Relaxed surfaces of CsISe5Te7Zr12Si12 (Amm2)

Miller indices refer to the conventional cell with roughly a = 5.2 Å, b = 5.2 Å, c = 64.0 Å. A slab's termination, or an adsorbate's site, needn't be the most stable one. Unless it was free, the lattice is the bulk crystal's, which may come from another functional.

A (001) slab (1 Cs, 1 I, 5 Se, 12 Si, 7 Te and 12 Zr atoms), relaxed in r2SCAN+rVV10 with the first 27 atoms held:
38
Lattice="5.1382 0 0 0 5.1405 0 0 0 45.2408" pbc="T T F"
Se 0 2.57 11.697
Zr 0 0 12.789
Zr 2.569 2.57 12.781
Si 1.285 1.286 14.929
Si 3.853 1.286 14.929
Si 1.285 3.854 14.929
Si 3.853 3.854 14.929
Zr 2.569 0 17.06
Zr 0 2.57 17.062
Te 0 0 18.435
Te 2.569 2.57 18.436
Se 2.569 0 21.031
Se 0 2.57 21.031
Zr 0 0 22.064
Zr 2.569 2.57 22.064
Si 1.285 1.285 24.219
Si 3.854 1.285 24.219
Si 1.285 3.855 24.219
Si 3.854 3.855 24.219
Zr 2.569 0 26.373
Zr 0 2.57 26.373
Se 0 0 27.408
Se 2.569 2.57 27.408
Te 2.569 0 30.001
Te 0 2.57 30.001
Zr 0 0 31.369
Zr 2.569 2.57 31.369
I 2.569 2.57 8.104
Cs 0 0 8.248
Te 2.569 0 11.365
Si 1.285 1.285 33.505
Si 3.854 1.285 33.505
Si 1.285 3.855 33.505
Si 3.854 3.855 33.505
Zr 2.569 0 35.643
Zr 0 2.57 35.643
Te 0 0 37.048
Te 2.569 2.57 37.048

A (104) slab (3 Cs, 3 I, 15 Se, 36 Si, 21 Te and 36 Zr atoms), relaxed in r2SCAN+rVV10 with the first 40 atoms held:
114
Lattice="5.1382 0 0 2.5691 33.7406 0 0 0 30.8331" pbc="T T F"
I 5.138 28.358 12.851
Zr 2.569 3.787 13.086
Te 5.138 5.097 13.505
Zr 5.138 13.441 13.476
Si 1.285 1.366 13.662
Si 3.853 1.366 13.662
Se 2.569 14.427 13.791
Zr 2.569 23.052 13.852
Se 2.569 31.637 13.9
Si 1.285 10.998 14.044
Si 3.854 10.998 14.044
Zr 5.138 32.669 14.23
Se 2.569 7.569 14.296
Te 5.138 24.394 14.281
Si 3.854 20.627 14.425
Si 6.423 20.627 14.425
Zr 5.138 8.553 14.611
Te 5.138 16.896 14.581
Zr 2.569 18.199 14.998
Cs 2.569 27.513 15.279
Zr 5.138 3.006 15.535
Zr 2.569 12.658 15.924
Te 2.569 4.314 15.953
Si 1.285 0.583 16.108
Si 3.853 0.583 16.108
Se 5.138 13.643 16.239
Te 5.138 30.542 16.248
Zr 5.138 22.267 16.3
Si 1.285 10.214 16.492
Si 3.854 10.214 16.492
Se 5.138 6.786 16.744
Te 2.569 23.61 16.729
Zr 2.569 31.893 16.681
Si 3.854 19.843 16.874
Si 6.423 19.843 16.874
Te 2.569 16.113 17.029
Zr 2.569 7.77 17.059
Zr 5.138 17.416 17.446
I 5.138 26.791 17.747
Zr 2.569 2.221 17.982
Te 5.138 6.32 7.937
Zr 2.569 5.218 8.37
Se 2.569 15.629 8.608
Te 5.138 25.503 8.6
Si 1.274 2.875 8.849
Si 3.865 2.875 8.849
Zr 5.138 14.937 8.93
Se 2.569 33.245 9.031
Zr 2.569 24.438 9.141
Si 1.288 12.52 9.237
Si 3.85 12.52 9.237
Zr 2.569 0.507 9.392
Se 2.569 9.22 9.382
Te 5.138 18.565 9.391
Si 3.869 22.112 9.612
Si 6.407 22.112 9.612
Zr 5.138 10.095 9.829
Zr 2.569 19.736 10.093
Cs 2.569 29.163 10.362
Zr 5.138 4.591 10.615
Te 2.569 5.964 11.045
Zr 2.569 14.223 11.094
Si 1.297 2.154 11.223
Si 3.841 2.154 11.223
Te 5.138 32.093 11.34
Zr 5.138 23.824 11.373
Se 5.138 15.287 11.461
Si 1.275 11.777 11.61
Si 3.863 11.777 11.61
Se 5.138 8.318 11.839
Te 2.569 25.283 11.784
Zr 2.569 33.444 11.783
Si 3.832 21.396 11.971
Si 6.444 21.396 11.971
Te 2.569 17.661 12.074
Zr 2.569 9.307 12.153
Zr 5.138 18.963 12.484
Te 5.138 3.538 18.446
Zr 5.138 11.903 18.381
Si 3.835 33.541 18.557
Si 6.441 33.541 18.557
Se 2.569 12.894 18.7
Zr 2.569 21.45 18.709
Se 2.569 29.953 18.721
Si 1.294 9.433 18.926
Si 3.844 9.433 18.926
Se 2.569 5.924 19.07
Zr 5.138 31.105 19.108
Si 3.858 19.058 19.301
Si 6.418 19.058 19.301
Te 5.138 22.797 19.275
Zr 5.138 6.984 19.439
Te 5.138 15.216 19.499
Zr 2.569 16.617 19.911
Zr 5.138 1.467 20.425
Cs 2.569 25.823 20.371
Zr 2.569 11.113 20.708
Si 3.872 32.823 20.912
Si 6.404 32.823 20.912
Te 2.569 2.641 21.117
Se 5.138 11.995 21.158
Zr 5.138 20.681 21.223
Zr 2.569 30.468 21.233
Si 1.281 8.687 21.298
Si 3.857 8.687 21.298
Zr 2.569 6.265 21.602
Si 3.876 18.239 21.647
Si 6.4 18.239 21.647
Te 5.138 29.359 21.73
Se 5.138 5.579 21.925
Zr 5.138 15.915 22.186
Te 2.569 20.459 22.642
Te 2.569 14.881 22.685
I 5.138 23.169 22.948

A (001) slab (1 Cs, 1 I, 5 Se, 12 Si, 7 Te and 12 Zr atoms), relaxed in r2SCAN+rVV10 with the first 26 atoms held:
38
Lattice="5.1382 0 0 0 5.1405 0 0 0 45.4006" pbc="T T F"
Zr 0 0 13.88
Zr 2.569 2.57 13.883
Te 2.569 0 15.255
Te 0 2.57 15.256
Se 0 0 17.851
Se 2.569 2.57 17.851
Zr 2.569 0 18.884
Zr 0 2.57 18.884
Si 1.285 1.285 21.039
Si 3.854 1.285 21.039
Si 1.285 3.855 21.039
Si 3.854 3.855 21.039
Zr 0 0 23.193
Zr 2.569 2.57 23.193
Se 2.569 0 24.228
Se 0 2.57 24.228
Te 0 0 26.821
Te 2.569 2.57 26.821
Zr 2.569 0 28.189
Zr 0 2.57 28.189
Si 1.285 1.285 30.327
Si 3.854 1.285 30.327
Si 1.285 3.856 30.327
Si 3.854 3.856 30.327
Zr 0 0 32.462
Zr 2.569 2.57 32.46
Te 0 0 8.166
Se 2.569 2.57 8.539
Zr 2.569 0 9.604
Zr 0 2.57 9.604
Si 1.285 1.286 11.75
Si 3.853 1.286 11.75
Si 1.285 3.855 11.75
Si 3.853 3.855 11.75
Te 2.569 0 33.864
Te 0 2.57 33.864
Cs 0 0 37.122
I 2.569 2.57 37.3

A (015) slab (3 Cs, 3 I, 15 Se, 36 Si, 21 Te and 36 Zr atoms), relaxed in r2SCAN+rVV10 with the first 40 atoms held:
114
Lattice="5.1405 0 0 0 34.6083 0 0 0 30.4224" pbc="T T F"
Zr 0 34.115 12.69
Zr 2.57 19.594 12.961
Se 0 18.633 13.345
I 2.57 4.671 13.393
Si 1.285 22.071 13.354
Si 3.855 22.071 13.354
Se 0 25.508 13.364
Zr 2.57 24.549 13.747
Zr 0 10.033 14.016
Te 2.57 16.226 14.308
Zr 2.57 30.147 14.276
Si 1.285 12.493 14.416
Si 3.856 12.493 14.416
Te 0 1.778 14.549
Te 2.57 8.726 14.539
Si 1.286 32.604 14.678
Si 3.854 32.604 14.678
Zr 0 14.955 14.815
Te 0 28.872 14.786
Zr 2.57 0.467 15.073
Zr 0 20.548 15.347
Se 2.57 19.586 15.731
Si 1.285 23.024 15.74
Si 3.855 23.024 15.74
Se 2.57 26.461 15.749
Cs 0 5.684 15.754
Zr 0 25.502 16.133
Zr 2.57 10.989 16.401
Te 0 17.179 16.693
Zr 0 31.102 16.661
Si 1.285 13.447 16.802
Si 3.856 13.447 16.802
Te 0 9.679 16.924
Se 2.57 2.427 17.056
Si 1.286 33.558 17.062
Si 3.854 33.558 17.062
Zr 2.57 15.908 17.201
Te 2.57 29.825 17.172
Zr 0 1.414 17.461
Zr 2.57 21.501 17.732
Se 0 17.043 8.265
Zr 2.57 17.752 8.539
Se 0 23.53 8.625
I 2.57 1.399 8.737
Si 1.288 20.191 8.68
Si 3.853 20.191 8.68
Te 2.57 7.25 8.945
Zr 2.57 22.636 9.109
Te 2.57 14.201 9.246
Te 0 27.439 9.246
Zr 0 8.32 9.416
Te 0 33.621 9.449
Zr 2.57 28.523 9.606
Si 1.298 10.679 9.717
Si 3.842 10.679 9.717
Zr 0 13.083 10.03
Si 1.318 30.865 10.005
Si 3.823 30.865 10.005
Zr 2.57 33.328 10.465
Zr 0 18.625 10.645
Cs 0 3.616 10.784
Si 1.293 21.106 10.992
Si 3.848 21.106 10.992
Se 2.57 24.599 10.961
Se 2.57 17.598 11.09
Zr 0 23.61 11.36
Zr 2.57 9.087 11.594
Zr 0 29.276 11.832
Te 0 15.288 11.864
Si 1.265 11.553 12.02
Si 3.875 11.553 12.02
Te 0 7.661 12.112
Se 2.57 0.61 12.331
Te 2.57 27.891 12.332
Si 1.297 31.684 12.34
Si 3.844 31.684 12.34
Zr 2.57 14.019 12.363
Se 0 27.452 18.034
Se 0 20.514 18.116
Si 1.272 23.972 18.114
Si 3.868 23.972 18.114
I 2.57 6.665 18.347
Zr 2.57 26.431 18.465
Zr 0 11.97 18.846
Te 2.57 18.253 19.047
Zr 2.57 32.033 19.117
Si 1.293 14.446 19.194
Si 3.847 14.446 19.194
Te 0 3.785 19.267
Te 2.57 10.693 19.368
Si 1.268 34.505 19.44
Si 3.873 34.505 19.44
Zr 0 16.942 19.595
Te 0 30.736 19.636
Zr 2.57 2.363 19.803
Zr 0 22.4 20.009
Si 1.292 24.853 20.438
Si 3.849 24.853 20.438
Se 2.57 21.573 20.512
Zr 0 27.261 20.587
Cs 0 7.829 20.656
Se 2.57 28.002 20.844
Zr 2.57 12.982 21.174
Zr 0 33.027 21.414
Si 1.281 15.391 21.491
Si 3.859 15.391 21.491
Si 1.29 0.825 21.734
Si 3.85 0.825 21.734
Zr 2.57 17.769 21.78
Te 0 11.84 21.89
Zr 0 3.18 21.977
Te 0 18.919 22.091
Te 2.57 31.976 22.15
Se 2.57 4.011 22.229

A (117) slab (4 Cs, 4 I, 20 Se, 48 Si, 28 Te and 48 Zr atoms), relaxed in r2SCAN+rVV10 with the first 54 atoms held:
152
Lattice="7.2681 0 0 1.8229 34.5617 0 0 0 29.9521" pbc="T T F"
Si 3.631 4.297 12.76
Si 7.266 4.298 12.757
Si 3.633 14.273 12.798
Si 7.267 14.273 12.798
Zr 1.815 6.281 13.543
Zr 5.449 6.279 13.543
Zr 1.816 16.276 13.591
Zr 5.45 16.276 13.591
Zr 1.818 26.23 13.622
Zr 5.452 26.232 13.623
Zr 3.631 1.631 13.657
Zr 7.265 1.638 13.66
Zr 3.632 11.6 13.695
Zr 7.266 11.6 13.695
Zr 3.634 21.59 13.74
Zr 7.268 21.59 13.74
Si 1.815 3.629 14.448
Si 5.447 3.629 14.448
Si 1.815 13.604 14.488
Si 5.449 13.604 14.488
Si 1.817 23.577 14.527
Si 5.451 23.577 14.527
Te 3.636 34.212 14.828
Te 1.816 19.649 14.926
Te 5.45 19.649 14.926
Se 7.27 34.517 14.948
Se 1.815 9.971 15.004
Se 5.449 9.971 15.004
Cs 5.452 30.587 15.347
I 1.818 30.647 15.37
Te 3.631 6.889 15.738
Te 7.265 6.888 15.738
Se 3.632 16.569 15.661
Se 7.266 16.569 15.661
Te 3.634 26.872 15.831
Te 7.268 26.873 15.831
Si 3.63 2.961 16.136
Si 7.264 2.96 16.139
Si 3.632 12.935 16.177
Si 7.266 12.935 16.177
Si 3.633 22.908 16.216
Si 7.267 22.909 16.216
Zr 1.813 4.941 16.922
Zr 5.447 4.943 16.922
Zr 3.629 0.301 17.039
Zr 7.263 0.294 17.036
Zr 1.815 14.938 16.97
Zr 5.449 14.938 16.97
Zr 1.816 24.894 17.002
Zr 5.45 24.892 17.001
Zr 3.631 10.263 17.074
Zr 7.265 10.263 17.074
Zr 3.632 20.252 17.119
Zr 7.266 20.252 17.119
I 1.817 2.475 7.968
Se 5.44 2.792 8.295
Cs 5.506 33.338 8.514
Te 3.627 29.222 8.573
Te 7.274 29.225 8.575
Te 3.63 9.857 8.786
Te 7.267 9.858 8.787
Se 3.633 18.81 8.811
Se 7.267 18.81 8.811
Si 3.633 15.212 9.447
Si 7.267 15.212 9.447
Si 3.655 5.795 9.517
Si 7.244 5.794 9.514
Si 3.636 25.421 9.545
Si 7.267 25.422 9.545
Zr 1.816 7.843 10.124
Zr 5.449 7.852 10.115
Zr 1.816 17.449 10.114
Zr 5.45 17.449 10.114
Zr 1.818 27.543 10.088
Zr 5.452 27.551 10.087
Zr 3.658 3.082 10.191
Zr 7.243 3.078 10.185
Zr 3.632 12.73 10.461
Zr 7.267 12.73 10.461
Zr 3.635 22.966 10.49
Zr 7.268 22.966 10.49
Si 1.814 5.106 10.982
Si 5.451 5.093 11.035
Si 1.816 14.803 11.052
Si 5.45 14.802 11.052
Si 1.817 24.933 11.139
Si 5.452 24.936 11.14
Te 5.464 1.065 11.431
Te 1.817 20.962 11.43
Te 5.451 20.96 11.43
Se 1.813 1.366 11.519
Se 1.816 11.185 11.683
Se 5.449 11.184 11.682
Cs 1.811 31.729 11.775
I 5.443 32.05 11.9
Se 3.633 17.822 12.224
Se 7.267 17.822 12.224
Te 3.632 8.255 12.341
Te 7.265 8.254 12.34
Te 3.637 28.173 12.303
Te 7.267 28.172 12.303
Si 3.635 24.25 12.887
Si 7.268 24.25 12.887
Si 1.811 2.299 17.767
Si 5.445 2.294 17.773
Si 1.814 12.318 17.827
Si 5.448 12.318 17.827
Si 1.816 22.201 17.859
Si 5.45 22.203 17.859
Se 3.629 33.185 18.312
Se 1.813 8.723 18.442
Se 5.448 8.73 18.442
Te 1.816 18.31 18.351
Te 5.45 18.31 18.35
Te 7.257 32.823 18.361
Cs 1.983 29.247 18.887
I 5.596 29.216 18.949
Se 3.632 15.383 18.99
Se 7.266 15.383 18.99
Te 3.646 5.58 19.233
Te 7.243 5.578 19.234
Te 3.628 25.375 19.387
Te 7.276 25.373 19.384
Si 3.631 1.625 19.499
Si 7.252 1.641 19.493
Si 3.631 11.754 19.591
Si 7.265 11.754 19.591
Si 3.634 21.363 19.643
Si 7.268 21.362 19.644
Zr 5.439 3.539 20.192
Zr 1.812 3.609 20.155
Zr 1.814 13.821 20.194
Zr 5.448 13.821 20.194
Zr 1.816 23.291 20.3
Zr 5.452 23.301 20.295
Zr 5.285 33.619 20.37
Zr 1.939 33.656 20.354
Zr 3.63 9.11 20.547
Zr 7.266 9.11 20.547
Zr 3.634 18.634 20.575
Zr 7.266 18.634 20.574
Si 5.43 1.026 21.116
Si 1.809 1.148 21.062
Si 1.814 11.345 21.199
Si 5.448 11.346 21.199
Si 1.817 20.779 21.203
Si 5.45 20.787 21.202
Se 1.814 7.745 21.849
Se 5.447 7.751 21.851
Te 1.815 16.693 21.887
Te 5.449 16.694 21.888
Te 3.542 32.092 22.037

A (102) slab (3 Cs, 3 I, 15 Se, 36 Si, 21 Te and 36 Zr atoms), relaxed in r2SCAN+rVV10 with the first 48 atoms held:
114
Lattice="5.1382 0 0 2.5691 32.5447 0 0 0 31.3944" pbc="T T F"
Se 2.569 11.095 12.746
Te 2.569 27.32 12.738
Zr 5.138 12.116 12.909
Si 1.285 4.867 13.052
Si 3.853 4.867 13.052
I 5.138 30.618 13.266
Si 3.854 23.618 13.448
Si 6.423 23.618 13.448
Zr 2.569 16.371 13.59
Se 5.138 1.473 13.81
Se 5.138 17.393 13.753
Zr 2.569 2.543 13.981
Te 2.569 19.953 14.163
Zr 5.138 21.304 14.379
Si 1.285 14.041 14.519
Si 3.854 14.041 14.519
Zr 5.138 6.771 14.657
Te 2.569 8.127 14.874
Zr 2.569 25.523 15.054
Se 5.138 10.69 15.284
Te 5.138 26.914 15.277
Zr 2.569 11.71 15.447
Si 1.285 4.462 15.588
Si 3.853 4.462 15.588
Cs 2.569 30.148 15.794
Si 3.854 23.212 15.986
Si 6.423 23.212 15.986
Zr 5.138 15.965 16.128
Te 2.569 0.744 16.296
Se 2.569 16.987 16.291
Zr 5.138 2.145 16.52
Te 5.138 19.547 16.701
Zr 2.569 20.898 16.917
Si 1.285 13.635 17.057
Si 3.854 13.635 17.057
Zr 2.569 6.362 17.195
Te 5.138 7.72 17.412
Zr 5.138 25.115 17.592
Se 2.569 10.284 17.822
Te 2.569 26.508 17.814
Zr 5.138 11.304 17.985
Si 1.285 4.055 18.128
Si 3.853 4.055 18.128
I 5.138 29.806 18.342
Si 3.854 22.806 18.524
Si 6.423 22.806 18.524
Zr 2.569 15.559 18.666
Se 5.138 16.581 18.829
I 2.569 0.546 7.618
Se 5.138 17.818 8.437
Si 3.847 24.334 8.531
Si 6.429 24.334 8.531
Se 5.138 2.959 8.583
Te 2.569 20.746 8.762
Zr 2.569 17.218 8.867
Zr 2.569 3.154 9.059
Te 2.569 8.54 9.211
Zr 5.138 22.06 9.276
Si 1.283 14.851 9.537
Si 3.855 14.851 9.537
Zr 5.138 7.448 9.732
Te 5.138 27.619 9.869
Zr 2.569 26.265 9.97
Se 5.138 11.604 10.191
Cs 2.569 30.984 10.401
Si 1.306 5.221 10.547
Si 3.832 5.221 10.547
Zr 2.569 12.539 10.484
Si 3.858 23.979 10.919
Si 6.419 23.979 10.919
Zr 5.138 16.809 11.116
Te 2.569 1.467 11.278
Se 2.569 17.901 11.329
Zr 5.138 2.951 11.501
Te 5.138 20.318 11.574
Zr 2.569 21.661 11.776
Si 1.294 14.464 11.994
Si 3.844 14.464 11.994
Zr 2.569 7.18 12.098
Te 5.138 8.583 12.277
Zr 5.138 25.957 12.455
Se 5.138 0.662 18.888
Zr 2.569 1.711 19.099
Te 2.569 19.064 19.283
Zr 5.138 20.451 19.457
Si 1.275 13.211 19.583
Si 3.863 13.211 19.583
Zr 5.138 6.017 19.796
Te 2.569 7.359 20.001
Zr 2.569 24.684 20.14
Se 5.138 9.775 20.244
Zr 2.569 10.866 20.458
Te 5.138 26.149 20.495
Si 1.293 3.706 20.649
Si 3.845 3.706 20.649
Cs 2.569 29.46 20.855
Si 3.857 22.368 21.003
Si 6.419 22.368 21.003
Zr 5.138 15.136 21.092
Se 2.569 16.07 21.387
Zr 5.138 1.415 21.522
Te 2.569 0.031 21.627
Zr 2.569 20.151 21.844
Si 1.285 12.824 22.04
Si 3.853 12.824 22.04
Zr 2.569 5.604 22.295
Te 5.138 19.063 22.355
Zr 5.138 24.183 22.5
Zr 5.138 10.457 22.706
Te 5.138 6.924 22.805
Si 1.278 3.316 23.032
Si 3.86 3.316 23.032
Se 2.569 9.856 23.138
Te 2.569 24.873 23.43

A (015) slab (3 Cs, 3 I, 15 Se, 36 Si, 21 Te and 36 Zr atoms), relaxed in r2SCAN+rVV10 with the first 48 atoms held:
114
Lattice="5.1405 0 0 0 34.6083 0 0 0 31.2333" pbc="T T F"
Te 0 19.086 12.993
Zr 0 33.01 12.961
Si 1.285 15.354 13.102
Si 3.856 15.354 13.102
Te 0 11.586 13.224
Si 1.286 0.856 13.362
Si 3.854 0.856 13.362
Se 2.57 4.334 13.356
Zr 2.57 17.815 13.501
Te 2.57 31.732 13.472
Zr 0 3.321 13.761
Zr 2.57 23.408 14.032
Se 0 22.447 14.416
Si 1.285 25.885 14.426
Si 3.855 25.885 14.426
Se 0 29.322 14.435
I 2.57 8.485 14.464
Zr 2.57 28.363 14.818
Zr 0 13.848 15.087
Zr 2.57 33.961 15.348
Te 2.57 20.04 15.379
Si 1.285 16.307 15.487
Si 3.856 16.307 15.487
Te 0 5.592 15.62
Te 2.57 12.54 15.61
Si 1.286 1.81 15.749
Si 3.854 1.81 15.749
Zr 0 18.769 15.887
Te 0 32.686 15.857
Zr 2.57 4.282 16.144
Zr 0 24.362 16.418
Cs 0 9.498 16.826
Se 2.57 23.401 16.802
Si 1.285 26.839 16.811
Si 3.855 26.839 16.811
Se 2.57 30.276 16.821
Zr 0 29.316 17.204
Zr 2.57 14.803 17.472
Zr 0 0.308 17.732
Te 0 20.993 17.764
Si 1.285 17.261 17.873
Si 3.856 17.261 17.873
Te 0 13.493 17.995
Si 1.286 2.763 18.134
Si 3.854 2.763 18.134
Se 2.57 6.241 18.127
Te 2.57 33.639 18.243
Zr 2.57 19.723 18.272
Te 2.57 30.102 8.036
Zr 0 31.232 8.381
Se 2.57 2.229 8.581
Si 1.294 33.604 8.683
Si 3.846 33.604 8.683
Zr 0 1.42 9.049
Se 0 20.872 9.341
Zr 2.57 21.578 9.613
Se 0 27.323 9.648
I 2.57 5.959 9.75
Si 1.283 24.02 9.741
Si 3.857 24.02 9.741
Te 2.57 11.067 10.07
Zr 2.57 26.484 10.155
Te 2.57 18.03 10.359
Zr 0 12.149 10.495
Zr 2.57 32.026 10.563
Si 1.295 14.51 10.785
Si 3.846 14.51 10.785
Te 0 3.647 10.874
Si 1.274 34.504 10.991
Si 3.867 34.504 10.991
Zr 0 16.911 11.131
Te 0 30.675 11.102
Zr 2.57 2.409 11.335
Zr 0 22.456 11.716
Cs 0 7.629 11.819
Se 2.57 28.396 12.036
Si 1.294 24.934 12.054
Si 3.846 24.934 12.054
Se 2.57 21.422 12.162
Zr 0 27.439 12.418
Zr 2.57 12.911 12.664
Zr 0 5.189 18.554
Zr 2.57 25.286 18.818
Se 0 31.301 19.073
Se 0 24.326 19.201
Si 1.276 27.789 19.183
Si 3.865 27.789 19.183
Zr 2.57 30.267 19.521
I 2.57 9.828 19.752
Zr 0 15.79 19.917
Zr 2.57 1.206 20.112
Te 2.57 22.063 20.126
Si 1.295 18.257 20.265
Si 3.846 18.257 20.265
Te 2.57 14.49 20.432
Si 1.271 3.608 20.452
Si 3.869 3.608 20.452
Zr 2.57 6.005 20.671
Zr 0 20.751 20.67
Te 0 0.074 20.886
Zr 0 26.238 21.084
Te 0 6.89 21.323
Si 1.287 28.703 21.496
Si 3.854 28.703 21.496
Cs 0 11.663 21.607
Se 2.57 25.4 21.59
Zr 0 31.149 21.621
Se 2.57 31.85 21.901
Zr 2.57 16.788 22.24
Si 1.279 19.195 22.563
Si 3.861 19.195 22.563
Zr 2.57 21.571 22.859
Te 0 15.645 22.957
Te 0 22.717 23.174

A (015) slab (5 Cs, 5 I, 25 Se, 60 Si, 35 Te and 60 Zr atoms), relaxed in r2SCAN+rVV10 with the first 48 atoms held:
190
Lattice="5.1405 0 0 0 34.6083 0 0 0 40.7756" pbc="T T F"
Zr 0 0.308 17.732
Te 0 20.993 17.764
Si 1.285 17.261 17.873
Si 3.856 17.261 17.873
Te 0 13.493 17.995
Si 1.286 2.763 18.134
Si 3.854 2.763 18.134
Se 2.57 6.241 18.127
Te 2.57 33.639 18.243
Zr 2.57 19.723 18.272
Zr 0 5.228 18.532
Zr 2.57 25.315 18.803
I 2.57 10.392 19.235
Se 0 24.354 19.188
Si 1.285 27.792 19.197
Si 3.855 27.792 19.197
Se 0 31.229 19.206
Zr 2.57 30.27 19.59
Zr 0 15.755 19.858
Zr 2.57 1.26 20.119
Te 2.57 21.947 20.15
Si 1.285 18.215 20.258
Si 3.856 18.215 20.258
Te 0 7.499 20.391
Te 2.57 14.447 20.381
Si 1.286 3.717 20.52
Si 3.854 3.717 20.52
Te 0 34.594 20.628
Zr 0 20.676 20.658
Zr 2.57 6.189 20.915
Zr 0 26.269 21.189
Cs 0 11.405 21.597
Se 2.57 25.308 21.573
Si 1.285 28.746 21.582
Si 3.855 28.746 21.582
Se 2.57 32.183 21.592
Zr 0 31.224 21.975
Zr 2.57 16.71 22.243
Zr 0 2.215 22.503
Te 0 22.9 22.535
Si 1.285 19.168 22.644
Si 3.856 19.168 22.644
Te 0 15.4 22.767
Si 1.286 4.671 22.905
Si 3.854 4.671 22.905
Se 2.57 8.149 22.899
Te 2.57 0.938 23.014
Zr 2.57 21.63 23.043
Te 2.57 30.028 8.071
Zr 0 31.168 8.403
Se 2.57 2.138 8.571
Si 1.301 33.533 8.704
Si 3.84 33.533 8.704
Zr 0 1.352 9.058
Se 0 20.847 9.441
I 2.57 5.819 9.659
Zr 2.57 21.541 9.708
Se 0 27.279 9.679
Si 1.271 23.982 9.828
Si 3.869 23.982 9.828
Te 2.57 11.189 9.897
Zr 2.57 26.451 10.205
Te 2.57 18.111 10.283
Zr 0 12.232 10.394
Zr 2.57 31.966 10.586
Si 1.307 14.585 10.737
Si 3.833 14.585 10.737
Te 0 3.584 10.867
Si 1.274 34.445 11.003
Si 3.867 34.445 11.003
Zr 0 16.977 11.068
Te 0 30.625 11.128
Zr 2.57 2.352 11.332
Cs 0 7.643 11.593
Zr 0 22.439 11.825
Si 1.294 24.918 12.12
Si 3.846 24.918 12.12
Se 2.57 28.379 12.061
Se 2.57 21.431 12.261
Zr 0 27.432 12.449
Zr 2.57 12.959 12.581
Te 0 19.143 12.938
Si 1.262 15.418 13.045
Si 3.879 15.418 13.045
Zr 0 32.961 12.992
Te 0 11.54 13.079
Si 1.282 0.823 13.369
Si 3.859 0.823 13.369
Se 2.57 4.287 13.366
Zr 2.57 17.872 13.407
Te 2.57 31.683 13.484
Zr 0 3.301 13.749
I 2.57 8.545 14.164
Zr 2.57 23.429 14.156
Se 0 22.44 14.538
Si 1.286 25.908 14.467
Si 3.855 25.908 14.467
Se 0 29.328 14.468
Zr 2.57 28.387 14.842
Zr 0 13.873 15.037
Te 2.57 20.012 15.396
Zr 2.57 33.936 15.35
Te 2.57 12.551 15.504
Si 1.293 16.336 15.451
Si 3.848 16.336 15.451
Te 0 5.595 15.605
Si 1.288 1.795 15.749
Si 3.852 1.795 15.749
Zr 0 18.774 15.868
Te 0 32.672 15.881
Zr 2.57 4.275 16.135
Zr 0 24.382 16.46
Cs 0 9.446 16.717
Si 1.285 26.856 16.832
Si 3.856 26.856 16.832
Se 2.57 30.288 16.835
Se 2.57 23.404 16.867
Zr 0 29.33 17.221
Zr 2.57 14.802 17.431
Zr 0 7.124 23.311
Zr 2.57 27.206 23.532
Se 0 26.247 23.911
Si 1.285 29.675 23.943
Si 3.855 29.675 23.943
Se 0 33.119 23.947
I 2.57 12.427 24.139
Zr 2.57 32.14 24.341
Zr 0 17.715 24.682
Te 2.57 23.898 24.835
Zr 2.57 3.162 24.915
Te 0 9.423 25.134
Si 1.282 20.181 25.066
Si 3.858 20.181 25.066
Te 2.57 16.455 25.248
Si 1.275 5.601 25.303
Si 3.865 5.601 25.303
Te 0 1.92 25.408
Zr 0 22.657 25.403
Zr 2.57 8.079 25.641
Zr 0 28.122 25.908
Se 2.57 27.19 26.252
Si 1.284 30.588 26.325
Si 3.856 30.588 26.325
Se 2.57 34.056 26.302
Cs 0 13.421 26.666
Zr 0 33.051 26.672
Zr 2.57 18.779 27.128
Te 0 24.952 27.174
Zr 0 4.111 27.361
Si 1.284 21.252 27.442
Si 3.856 21.252 27.442
Se 2.57 10.18 27.525
Si 1.306 6.579 27.674
Si 3.835 6.579 27.674
Te 0 17.532 27.699
Zr 2.57 23.733 27.709
Te 2.57 2.835 27.863
Zr 0 9.034 28.028
Zr 2.57 29.031 28.308
Se 0 0.404 28.601
Se 0 28.083 28.696
Si 1.277 31.514 28.701
Si 3.864 31.514 28.701
Zr 2.57 33.977 29.023
I 2.57 13.941 29.479
Te 2.57 26.089 29.458
Zr 0 19.915 29.561
Zr 2.57 5.078 29.675
Si 1.294 22.403 29.796
Si 3.846 22.403 29.796
Si 1.265 7.494 29.951
Si 3.876 7.494 29.951
Zr 2.57 9.901 30.073
Te 2.57 18.658 30.123
Zr 0 24.926 30.066
Te 0 3.951 30.452
Zr 0 29.912 30.629
Te 0 10.835 30.679
Si 1.3 32.391 31.009
Si 3.841 32.391 31.009
Zr 0 0.201 31.147
Se 2.57 29.068 31.157
Cs 0 15.834 31.287
Se 2.57 0.956 31.386
Zr 2.57 21.058 31.838
Si 1.285 23.5 32.038
Si 3.855 23.5 32.038
Zr 2.57 25.937 32.21
Te 0 27.062 32.534
Te 0 19.934 32.599
